Relaxed surfaces of Cu3TiSe4 (P-43m)

Miller indices refer to the conventional cell with roughly a = 5.6 Å. A slab's termination, or an adsorbate's site, needn't be the most stable one. Unless it was free, the lattice is the bulk crystal's, which may come from another functional.

A (100) slab (18 Cu, 24 Se and 6 Ti atoms), relaxed in r2SCAN:
48
Lattice="7.961 0 0 0 7.961 0 0 0 31.5879" pbc="T T F"
Cu 3.981 0 7.689
Se 1.971 0 8.802
Se 5.99 0 8.802
Se 2.003 3.981 8.751
Se 5.959 3.981 8.751
Ti 0 3.981 10.037
Ti 3.981 0 10.238
Cu 2.042 2.05 10.163
Cu 5.919 2.05 10.163
Cu 2.042 5.911 10.163
Cu 5.919 5.911 10.163
Se 0 2.035 11.503
Se 0 5.926 11.503
Se 3.981 1.967 11.611
Se 3.981 5.994 11.611
Cu 0 3.981 12.92
Cu 3.981 0 13.023
Se 2.012 0 14.432
Se 5.949 0 14.432
Se 1.97 3.981 14.375
Se 5.991 3.981 14.375
Ti 3.981 0 15.831
Cu 2.007 2.007 15.794
Cu 5.954 2.007 15.794
Ti 0 3.981 15.757
Cu 2.007 5.954 15.794
Cu 5.954 5.954 15.794
Se 0 2.012 17.156
Se 3.981 1.97 17.213
Se 0 5.949 17.156
Se 3.981 5.991 17.213
Cu 0 3.981 18.565
Cu 3.981 0 18.667
Se 1.967 3.981 19.977
Se 5.994 3.981 19.977
Se 2.035 0 20.085
Se 5.926 0 20.085
Cu 2.05 2.042 21.425
Cu 5.911 2.042 21.425
Ti 0 3.981 21.35
Cu 2.05 5.919 21.425
Cu 5.911 5.919 21.425
Ti 3.981 0 21.551
Se 0 1.971 22.786
Se 3.981 2.003 22.837
Se 0 5.99 22.786
Se 3.981 5.959 22.837
Cu 0 3.981 23.899

A (100) slab (9 Cu, 12 Se and 3 Ti atoms), relaxed in r2SCAN with the first 8 atoms held:
24
Lattice="5.6293 0 0 0 5.6293 0 0 0 30.166" pbc="T T F"
Cu 2.815 2.815 12.979
Se 1.422 1.422 14.401
Se 4.207 4.207 14.401
Cu 2.815 0 15.794
Cu 0 2.815 15.794
Ti 2.815 2.815 15.794
Se 4.207 1.422 17.187
Se 1.422 4.207 17.187
Cu 2.815 2.815 7.643
Se 1.385 1.385 8.726
Se 4.244 4.244 8.726
Cu 2.815 0 10.144
Cu 0 2.815 10.144
Ti 2.815 2.815 10.179
Se 4.207 1.423 11.554
Se 1.423 4.207 11.554
Cu 2.815 2.815 18.602
Se 1.431 1.431 20.01
Se 4.198 4.198 20.01
Cu 2.815 0 21.387
Cu 0 2.815 21.387
Ti 2.815 2.815 21.444
Se 4.256 1.373 22.678
Se 1.373 4.256 22.678

A (110) slab (9 Cu, 12 Se and 3 Ti atoms), relaxed in r2SCAN:
24
Lattice="5.6293 0 0 0 7.961 0 0 0 26.6828" pbc="T T F"
Se 1.414 5.097 7.655
Se 4.308 2.345 9.223
Ti 2.968 4.328 9.316
Cu 0.128 4.173 9.436
Se 4.361 6.303 9.449
Cu 1.211 6.511 9.591
Se 1.544 0.237 11.335
Cu 3.103 2.166 11.268
Se 1.661 4.094 11.368
Cu 2.979 6.129 11.396
Cu 0.153 0.189 13.341
Ti 2.951 0.211 13.341
Se 4.367 2.149 13.341
Se 4.339 6.215 13.341
Se 1.544 0.237 15.347
Se 1.661 4.094 15.315
Cu 2.979 6.129 15.286
Cu 3.103 2.166 15.414
Cu 1.211 6.511 17.092
Cu 0.128 4.173 17.247
Se 4.361 6.303 17.234
Ti 2.968 4.328 17.367
Se 4.308 2.345 17.46
Se 1.414 5.097 19.028

A (111) slab (12 Cu, 16 Se and 4 Ti atoms), relaxed in r2SCAN with the first 16 atoms held:
32
Lattice="7.961 0 0 3.9805 6.8945 0 0 0 26.0753" pbc="T T F"
Ti 7.961 4.596 10.6
Se 3.981 2.298 11.438
Se 7.961 2.322 11.404
Se 5.991 5.733 11.404
Se 9.931 5.733 11.404
Cu 3.981 0 12.225
Cu 1.99 3.447 12.225
Cu 5.971 3.447 12.225
Ti 3.981 2.298 13.85
Se 0 0 14.688
Se 3.981 0.024 14.654
Se 2.011 3.435 14.654
Se 5.95 3.435 14.654
Cu 1.99 1.149 15.475
Cu 5.971 1.149 15.475
Cu 3.981 4.596 15.475
Ti 0 0 7.318
Se 1.919 1.108 8.073
Se 6.042 1.108 8.073
Se 3.981 4.679 8.073
Se 7.961 4.596 8.2
Cu 7.961 2.266 8.964
Cu 5.943 5.761 8.964
Cu 9.979 5.761 8.964
Ti 0 0 17.101
Se 1.985 1.146 17.91
Se 5.976 1.146 17.91
Se 3.981 4.603 17.91
Cu 7.961 2.408 18.369
Cu 6.066 5.691 18.369
Cu 9.857 5.691 18.369
Se 7.961 4.596 19.046

A (211) slab (15 Cu, 20 Se and 5 Ti atoms), relaxed in r2SCAN with the first 16 atoms held:
40
Lattice="7.961 0 0 0 9.7502 0 0 0 25.0417" pbc="T T F"
Cu 1.99 3.25 10.797
Cu 5.971 3.25 10.797
Se 2.011 5.679 10.785
Se 5.95 5.679 10.785
Ti 0 1.625 11.946
Cu 3.981 6.5 11.946
Se 0 8.963 11.946
Se 3.981 8.929 11.97
Cu 1.99 0 13.095
Cu 5.971 0 13.095
Se 1.97 2.429 13.083
Se 5.991 2.429 13.083
Cu 0 3.25 14.244
Se 3.981 5.713 14.244
Ti 3.981 8.125 14.244
Se 0 5.679 14.268
Se 0 5.787 7.221
Se 3.981 5.694 7.323
Ti 0 8.128 7.327
Cu 3.981 3.41 7.602
Se 1.92 8.896 8.423
Se 6.041 8.896 8.423
Cu 1.937 6.477 8.481
Cu 6.024 6.477 8.481
Cu 0 9.71 9.633
Se 0 2.409 9.67
Se 3.981 2.409 9.667
Ti 3.981 4.895 9.659
Cu 2.011 6.465 15.429
Cu 5.95 6.465 15.429
Se 2.032 8.942 15.401
Se 5.929 8.942 15.401
Cu 3.981 0.374 16.229
Se 0 2.372 16.46
Ti 0 4.816 16.561
Cu 2.12 3.096 17.204
Cu 5.841 3.096 17.204
Se 2.072 5.426 17.582
Se 5.889 5.426 17.582
Se 3.981 1.984 17.876

A (100) slab (12 Cu, 16 Se and 4 Ti atoms), relaxed in r2SCAN:
32
Lattice="7.961 0 0 0 7.961 0 0 0 25.9586" pbc="T T F"
Cu 3.981 0 7.702
Se 2.014 3.981 8.74
Se 5.947 3.981 8.74
Se 1.974 0 8.816
Se 5.987 0 8.816
Ti 0 3.981 10.008
Cu 2.056 2.058 10.162
Cu 5.905 2.058 10.162
Cu 2.056 5.903 10.162
Cu 5.905 5.903 10.162
Ti 3.981 0 10.257
Se 0 2.036 11.476
Se 0 5.925 11.476
Se 3.981 1.962 11.631
Se 3.981 5.999 11.631
Cu 0 3.981 12.884
Cu 3.981 0 13.075
Se 1.962 3.981 14.327
Se 5.999 3.981 14.327
Se 2.036 0 14.483
Se 5.925 0 14.483
Ti 0 3.981 15.702
Cu 2.058 2.056 15.796
Cu 5.903 2.056 15.796
Cu 2.058 5.905 15.796
Cu 5.903 5.905 15.796
Ti 3.981 0 15.951
Se 0 1.974 17.143
Se 0 5.987 17.143
Se 3.981 2.014 17.219
Se 3.981 5.947 17.219
Cu 0 3.981 18.256

A (100) slab with H added as an adsorbate (12 Cu, 1 H, 16 Se and 4 Ti atoms), relaxed in r2SCAN with the first 17 atoms held:
33
Lattice="7.961 0 0 0 7.961 0 0 0 25.9586" pbc="T T F"
Cu 3.981 0 6.452
Se 2.014 3.981 7.49
Se 5.947 3.981 7.49
Se 1.974 0 7.566
Se 5.987 0 7.566
Ti 0 3.981 8.758
Cu 2.056 2.058 8.912
Cu 5.905 2.058 8.912
Cu 2.056 5.903 8.912
Cu 5.905 5.903 8.912
Ti 3.981 0 9.007
Se 0 2.036 10.226
Se 0 5.925 10.226
Se 3.981 1.962 10.381
Se 3.981 5.999 10.381
Cu 0 3.981 11.634
Cu 3.981 0 11.825
Se 1.961 3.998 13.113
Se 6 3.998 13.113
Se 2.023 0.014 13.216
Se 5.938 0.014 13.216
Cu 1.942 2.022 14.533
Cu 6.019 2.022 14.533
Ti 0 4.026 14.492
Ti 3.981 0.065 14.618
Cu 2.053 5.947 14.573
Cu 5.908 5.947 14.573
Se 3.981 2.259 15.892
Se 0 6.037 15.931
Se 0 2.003 15.972
Se 3.981 6.106 16.002
H 3.981 1.142 16.878
Cu 0 4.033 17.036

A (100) slab with H added as an adsorbate (12 Cu, 1 H, 16 Se and 4 Ti atoms), relaxed in r2SCAN with the first 17 atoms held:
33
Lattice="7.961 0 0 0 7.961 0 0 0 25.9586" pbc="T T F"
Cu 3.981 0 6.452
Se 2.014 3.981 7.49
Se 5.947 3.981 7.49
Se 1.974 0 7.566
Se 5.987 0 7.566
Ti 0 3.981 8.758
Cu 2.056 2.058 8.912
Cu 5.905 2.058 8.912
Cu 2.056 5.903 8.912
Cu 5.905 5.903 8.912
Ti 3.981 0 9.007
Se 0 2.036 10.226
Se 0 5.925 10.226
Se 3.981 1.962 10.381
Se 3.981 5.999 10.381
Cu 0 3.981 11.634
Cu 3.981 0 11.825
Se 1.996 0 13.189
Se 5.965 0 13.189
Se 1.966 3.981 13.153
Se 5.995 3.981 13.153
Ti 3.981 0 14.54
Ti 0 3.981 14.52
Cu 2.02 2.005 14.593
Cu 5.941 2.005 14.593
Cu 2.02 5.957 14.593
Cu 5.941 5.957 14.593
Se 0 1.968 15.976
Se 0 5.993 15.976
Se 3.981 1.845 16.07
Se 3.981 6.116 16.07
H 3.981 0 16.476
Cu 0 3.981 17.067

A (110) slab with H added as an adsorbate (18 Cu, 1 H, 24 Se and 6 Ti atoms), relaxed in r2SCAN with the first 28 atoms held:
49
Lattice="5.6293 7.961 0 -5.6293 7.961 0 0 0 26.6828" pbc="T T F"
Se 1.414 5.097 6.405
Se 1.414 13.058 6.405
Se -1.322 2.345 7.973
Se -1.322 10.306 7.973
Ti -2.662 4.328 8.066
Ti 2.968 4.328 8.066
Cu 0.128 4.173 8.186
Se -1.268 6.303 8.199
Se 4.361 6.303 8.199
Cu 0.128 12.135 8.186
Cu -4.419 6.511 8.341
Cu 1.211 6.511 8.341
Cu -2.526 10.127 10.018
Cu 3.103 10.127 10.018
Se 1.661 4.094 10.118
Cu -2.65 6.129 10.146
Cu 2.979 6.129 10.146
Se -4.085 8.198 10.085
Se 1.544 8.198 10.085
Se 1.661 12.055 10.118
Se -1.263 2.149 12.091
Se -1.291 6.215 12.091
Se 4.339 6.215 12.091
Cu -5.477 8.15 12.091
Ti -2.679 8.172 12.091
Cu 0.153 8.15 12.091
Ti 2.951 8.172 12.091
Se -1.263 10.11 12.091
Se 1.591 4.122 14.126
Cu -2.604 6.189 14.118
Cu 2.917 6.168 14.053
Se -4.086 8.202 14.101
Se 1.584 8.242 14.094
Cu -2.545 10.125 14.128
Se 1.696 12.111 14.08
Cu 0.218 6.173 14.181
Cu 3.166 10.196 14.179
Cu -4.504 6.533 15.853
Se 4.245 6.271 16.038
Cu 0.109 12.21 15.957
Cu 0.145 4.21 16.113
Ti 2.97 4.249 16.148
Ti -2.668 4.337 16.15
Se -1.185 6.279 16.101
Se -1.255 10.305 16.096
Se -1.351 2.347 16.281
Se 1.409 13.087 17.79
Se 1.495 4.315 18.146
H 1.555 2.855 18.318

A (110) slab (18 Cu, 24 Se and 6 Ti atoms), relaxed in r2SCAN with the first 28 atoms held:
48
Lattice="5.6293 7.961 0 -5.6293 7.961 0 0 0 26.6828" pbc="T T F"
Se 1.414 5.097 6.405
Se 1.414 13.058 6.405
Se -1.322 2.345 7.973
Se -1.322 10.306 7.973
Ti -2.662 4.328 8.066
Ti 2.968 4.328 8.066
Cu 0.128 4.173 8.186
Se -1.268 6.303 8.199
Se 4.361 6.303 8.199
Cu 0.128 12.135 8.186
Cu -4.419 6.511 8.341
Cu 1.211 6.511 8.341
Cu -2.526 10.127 10.018
Cu 3.103 10.127 10.018
Se 1.661 4.094 10.118
Cu -2.65 6.129 10.146
Cu 2.979 6.129 10.146
Se -4.085 8.198 10.085
Se 1.544 8.198 10.085
Se 1.661 12.055 10.118
Se -1.263 2.149 12.091
Se -1.291 6.215 12.091
Se 4.339 6.215 12.091
Cu -5.477 8.15 12.091
Ti -2.679 8.172 12.091
Cu 0.153 8.15 12.091
Ti 2.951 8.172 12.091
Se -1.263 10.11 12.091
Se 1.593 4.137 14.131
Cu -2.61 6.183 14.118
Cu 0.233 6.154 14.142
Cu 2.945 6.175 14.075
Se -4.084 8.205 14.096
Se 1.595 8.231 14.104
Cu -2.548 10.133 14.123
Se 1.699 12.089 14.076
Cu 3.186 10.182 14.19
Cu -4.51 6.555 15.859
Cu 0.119 12.203 15.957
Ti -2.676 4.326 16.144
Se -1.159 6.226 16.077
Se 4.265 6.286 16.065
Se -1.227 10.294 16.062
Cu 0.16 4.149 16.222
Ti 2.961 4.241 16.184
Se -1.387 2.326 16.317
Se 1.405 13.104 17.775
Se 1.58 4.183 18.06
